Relaxed structures: P4/mmm NbIr(110) on Fm-3m TiC(100)

6 cells of NbIr(110) on 10 of TiC(100), with [1-12] along [010]; the film is strained by +4.5% and −4.1% in the plane and −0.9% along its normal. The learned potential PET-MAD placed the film on the substrate, for up to three pairs of terminations. DFT then relaxed up to 6 Å on each side of the interface, with the rest of the substrate held and the rest of the film rigid, and the same atoms of each slab alone.

The interface (60 C, 36 Ir, 36 Nb and 60 Ti atoms), relaxed in r2SCAN+rVV10:
192
Lattice="-6.1178 6.1178 0 -9.1767 -6.1178 0 0 0 38.4" pbc="T T F"
C -9.178 -3.059 7.623
C -6.119 -3.059 7.623
C -12.236 0 7.623
C -9.178 0 7.623
C -6.119 0 7.623
C -3.06 0 7.623
C -0.001 0 7.623
C -9.178 3.059 7.623
C -6.119 3.059 7.623
C -3.06 3.059 7.623
Ti -7.649 -4.588 7.724
Ti -10.708 -1.529 7.724
Ti -7.649 -1.529 7.724
Ti -4.59 -1.529 7.724
Ti -10.708 1.53 7.724
Ti -7.649 1.53 7.724
Ti -4.59 1.53 7.724
Ti -1.531 1.53 7.724
Ti -7.649 4.589 7.724
Ti -4.59 4.589 7.724
C -7.649 -4.589 9.797
Ti -9.178 -3.057 9.813
Ti -6.119 -3.057 9.813
C -10.708 -1.53 9.797
C -7.649 -1.53 9.797
C -4.59 -1.53 9.797
Ti -12.237 0.002 9.813
Ti -9.178 0.002 9.813
Ti -6.119 0.002 9.813
Ti -3.06 0.002 9.813
Ti -0.001 0.002 9.813
C -10.708 1.529 9.797
C -7.649 1.529 9.797
C -4.59 1.529 9.797
C -1.531 1.529 9.797
Ti -9.178 3.061 9.813
Ti -6.119 3.061 9.813
Ti -3.06 3.061 9.813
C -7.649 4.588 9.797
C -4.59 4.588 9.797
C -9.177 -3.06 11.95
C -6.118 -3.06 11.95
C -12.236 -0.001 11.95
C -9.177 -0.001 11.95
C -6.118 -0.001 11.95
C -3.059 -0.001 11.95
C 0 -0.001 11.95
C -9.177 3.058 11.95
C -6.118 3.058 11.95
C -3.059 3.058 11.95
Ti -7.648 -4.586 11.957
Ti -10.707 -1.527 11.957
Ti -7.648 -1.527 11.957
Ti -4.589 -1.527 11.957
Ti -10.707 1.532 11.957
Ti -7.648 1.532 11.957
Ti -4.589 1.532 11.957
Ti -1.531 1.532 11.957
Ti -7.648 4.591 11.957
Ti -4.589 4.591 11.957
Ti -9.177 -6.112 14.099
C -7.648 -4.59 14.129
Ti -9.181 -3.062 14.101
Ti -6.114 -3.063 14.103
C -10.709 -1.528 14.12
C -7.651 -1.533 14.128
C -4.589 -1.527 14.121
Ti -12.235 -0.001 14.112
Ti -9.192 -0.009 14.089
Ti -6.11 -0.005 14.093
Ti -3.068 0.006 14.104
C -10.701 1.529 14.12
C -7.651 1.532 14.126
C -4.597 1.534 14.121
C -1.533 1.533 14.138
Ti -9.19 3.068 14.095
Ti -6.108 3.073 14.092
Ti -3.068 3.065 14.107
C -7.65 4.597 14.133
C -4.593 4.59 14.126
Ti -7.652 1.531 16.138
Ti -7.633 -4.582 16.244
Ti -7.646 -1.533 16.21
Ti -4.596 -1.53 16.244
Ti -1.546 1.534 16.227
Ti -7.66 4.597 16.22
C -9.181 -3.065 16.275
C -6.107 -3.066 16.26
Ti -13.763 -1.51 16.252
Ti -10.72 -1.542 16.252
C -12.234 0.001 16.302
C -9.16 -0.003 16.283
C -6.157 -0.004 16.283
C -3.074 0.017 16.28
C -0.015 0.013 16.313
Ti -10.676 1.524 16.253
Ti -4.625 1.537 16.25
C -9.149 3.069 16.293
C -6.146 3.066 16.285
C -3.066 3.061 16.305
Ti -9.177 -6.079 18.343
Ti -9.158 -3.093 18.32
Ti -6.015 -3.12 18.302
Ti -9.222 -0.031 18.331
Ti -3.205 0.066 18.317
Ti -6.087 3.093 18.332
Ti -6.151 -0.089 18.359
Ti -12.224 0.018 18.408
Ti -3.103 3.076 18.388
Ti -9.179 3.16 18.381
C -7.616 -4.542 18.548
C -10.687 -1.545 18.486
C -4.603 -1.52 18.451
C -10.603 1.528 18.48
C -4.701 1.539 18.483
C -4.625 4.603 18.491
C -7.651 -1.596 18.752
C -1.552 1.469 18.788
C -7.643 4.61 18.788
C -7.655 1.489 19.373
Ir -4.663 -1.541 20.547
Nb -7.23 -3.041 20.583
Nb -10.549 -1.704 20.595
Ir -7.953 -0.373 20.616
Nb -2.059 -0.257 20.588
Nb -5.537 1.22 20.602
Nb -9.739 1.795 20.592
Ir -7.33 3.283 20.636
Nb -4.716 4.693 20.626
Ir -9.571 -4.31 20.694
Ir -3.204 2.425 20.943
Ir -12.071 0.512 21.014
Ir -6.719 5.422 22.639
Ir -5.339 -3.482 22.676
Ir -8.677 -2.442 22.675
Nb -6.32 -0.928 22.673
Nb -9.97 0.073 22.708
Ir -3.913 0.32 22.686
Nb -13.81 0.94 22.734
Ir -7.656 1.476 22.678
Nb -5.334 2.925 22.672
Nb -9.067 3.849 22.686
Ir -12.242 -1.582 22.835
Nb -10.896 -4.082 22.966
Ir -4.661 -1.562 24.741
Nb -14.092 -1.164 24.726
Ir -8.107 -0.537 24.733
Ir -11.866 0.495 24.732
Nb -5.846 1.053 24.696
Nb -9.514 1.933 24.706
Ir -7.219 3.494 24.724
Ir -9.187 -4.645 24.828
Nb -6.927 -3.077 24.779
Nb -10.438 -1.934 24.802
Nb -2.335 -0.146 24.822
Ir -3.563 2.506 24.802
Nb -10.994 -4.117 26.78
Ir -8.7 -2.59 26.77
Ir -12.269 -1.57 26.77
Nb -6.406 -1.058 26.78
Nb -9.975 -0.039 26.78
Ir -4.112 0.469 26.77
Nb -13.543 0.981 26.78
Ir -7.681 1.489 26.77
Ir -11.249 2.508 26.77
Nb -5.386 3.02 26.78
Nb -8.955 4.04 26.78
Ir -6.661 5.567 26.77
Ir -9.212 -4.63 28.798
Nb -6.915 -3.1 28.797
Nb -10.483 -2.08 28.797
Ir -4.624 -1.571 28.798
Nb -14.052 -1.061 28.797
Ir -8.192 -0.551 28.798
Nb -2.326 -0.041 28.797
Ir -11.761 0.469 28.798
Nb -5.895 0.979 28.797
Nb -9.464 1.998 28.797
Ir -3.604 2.508 28.798
Ir -7.173 3.528 28.798
Ir -8.696 -2.593 30.707
Ir -12.264 -1.573 30.707
Ir -4.107 0.466 30.707
Ir -7.676 1.486 30.707
Ir -11.245 2.505 30.707
Ir -6.657 5.564 30.707
Nb -10.993 -4.121 30.843
Nb -6.405 -1.062 30.843
Nb -9.974 -0.042 30.843
Nb -13.543 0.977 30.843
Nb -5.386 3.017 30.843
Nb -8.954 4.036 30.843

The strained slab of P4/mmm NbIr(110) alone (36 Ir and 36 Nb atoms), relaxed in r2SCAN+rVV10:
72
Lattice="-6.1178 6.1178 0 -9.1767 -6.1178 0 0 0 24" pbc="T T F"
Nb -14.073 -0.955 6.804
Nb -9.484 2.105 6.804
Nb -7.182 -2.735 6.895
Nb -2.594 0.324 6.894
Nb -10.719 -2.299 6.972
Nb -6.131 0.76 6.972
Ir -9.056 -4.619 7.127
Ir -4.469 -1.56 7.127
Ir -8.444 -0.481 7.122
Ir -11.514 0.253 7.131
Ir -3.855 2.578 7.122
Ir -6.926 3.312 7.131
Nb -13.349 1.207 8.93
Nb -8.761 4.266 8.93
Nb -11.037 -4.107 8.99
Ir -8.749 -2.578 9.029
Ir -12.635 -1.504 9.029
Nb -6.449 -1.048 8.99
Ir -4.161 0.481 9.028
Ir -8.047 1.555 9.029
Ir -10.959 2.46 8.974
Ir -6.371 5.519 8.974
Nb -10.118 -0.224 9.159
Nb -5.53 2.835 9.159
Ir -9.119 -4.617 11.017
Nb -6.877 -2.958 11.011
Ir -4.531 -1.557 11.017
Nb -2.288 0.101 11.011
Nb -10.59 -2.203 11.077
Ir -8.278 -0.565 11.085
Ir -11.81 0.49 11.066
Nb -6.001 0.856 11.077
Ir -3.69 2.494 11.085
Ir -7.222 3.549 11.066
Nb -14.103 -1.007 11.166
Nb -9.514 2.052 11.166
Nb -11.024 -4.111 13.095
Ir -8.73 -2.583 13.085
Ir -12.299 -1.564 13.085
Nb -6.436 -1.052 13.095
Nb -10.005 -0.032 13.095
Ir -4.142 0.475 13.085
Nb -13.573 0.987 13.095
Ir -7.711 1.495 13.085
Ir -11.28 2.515 13.085
Nb -5.417 3.026 13.095
Nb -8.985 4.046 13.095
Ir -6.691 5.574 13.085
Ir -9.242 -4.623 15.113
Nb -6.945 -3.094 15.112
Nb -10.513 -2.074 15.112
Ir -4.654 -1.564 15.113
Nb -14.082 -1.054 15.112
Ir -8.223 -0.545 15.113
Nb -2.356 -0.035 15.112
Ir -11.791 0.475 15.113
Nb -5.925 0.985 15.112
Nb -9.494 2.005 15.112
Ir -3.634 2.514 15.113
Ir -7.203 3.534 15.113
Ir -8.726 -2.587 17.022
Ir -12.295 -1.567 17.022
Ir -4.137 0.472 17.022
Ir -7.706 1.492 17.022
Ir -11.275 2.512 17.022
Ir -6.687 5.571 17.022
Nb -11.024 -4.115 17.158
Nb -6.435 -1.056 17.158
Nb -10.004 -0.036 17.158
Nb -13.573 0.984 17.158
Nb -5.416 3.023 17.158
Nb -8.984 4.043 17.158
